Relaxed structures: Cmcm NbB(010) on Cmcm Nb2B3(010)

1 cell of NbB(010) on 1 of Nb2B3(010), with [001] along [001]; the film is strained by +0.3% and −1.3% in the plane and +0.4% along its normal. The learned potential PET-MAD placed the film on the substrate, for up to three pairs of terminations. DFT then relaxed up to 6 Å on each side of the interface, with the rest of the substrate held and the rest of the film rigid, and the same atoms of each slab alone.

The interface (18 B and 14 Nb atoms), relaxed in r2SCAN+rVV10:
32
Lattice="3.1233 0 0 0 3.3017 0 0 0 44.8" pbc="T T F"
Nb 0.782 1.65 7.134
B 2.344 3.297 7.832
B 0.781 3.3 8.773
Nb 2.342 1.649 9.69
B 0.78 3.3 10.571
B 2.342 3.3 11.467
Nb 0.781 1.651 12.343
B 2.342 0 13.254
B 0.781 0 14.217
Nb 2.342 1.651 14.944
Nb 0.781 0 16.794
B 2.342 1.651 17.521
B 0.781 1.651 18.484
Nb 2.342 0 19.395
B 0.781 1.651 20.287
B 2.343 1.651 21.175
Nb 0.782 0.001 22.063
B 2.343 1.652 22.975
B 0.782 1.652 23.929
Nb 2.344 0.001 24.67
Nb 0.782 1.653 26.493
B 2.344 0.002 27.255
B 0.783 0.002 28.279
Nb 2.345 1.653 29.032
Nb 0.783 0.003 30.865
B 2.345 1.653 31.624
B 0.783 1.653 32.643
Nb 2.345 0.003 33.404
Nb 0.784 1.651 35.223
B 2.343 0.001 35.992
B 0.781 3.3 36.967
Nb 2.342 1.652 37.716

The strained slab of Cmcm NbB(010) alone (6 B and 6 Nb atoms), relaxed in r2SCAN+rVV10:
12
Lattice="3.1233 0 0 0 3.3017 0 0 0 25.6" pbc="T T F"
Nb 0.785 1.657 7.164
B 2.346 0.006 7.939
B 0.785 0.006 8.874
Nb 2.347 1.657 9.673
Nb 0.785 0.006 11.55
B 2.347 1.657 12.291
B 0.785 1.657 13.31
Nb 2.346 0.007 14.071
Nb 0.786 1.654 15.891
B 2.345 0.005 16.66
B 0.783 0.002 17.634
Nb 2.344 1.656 18.384
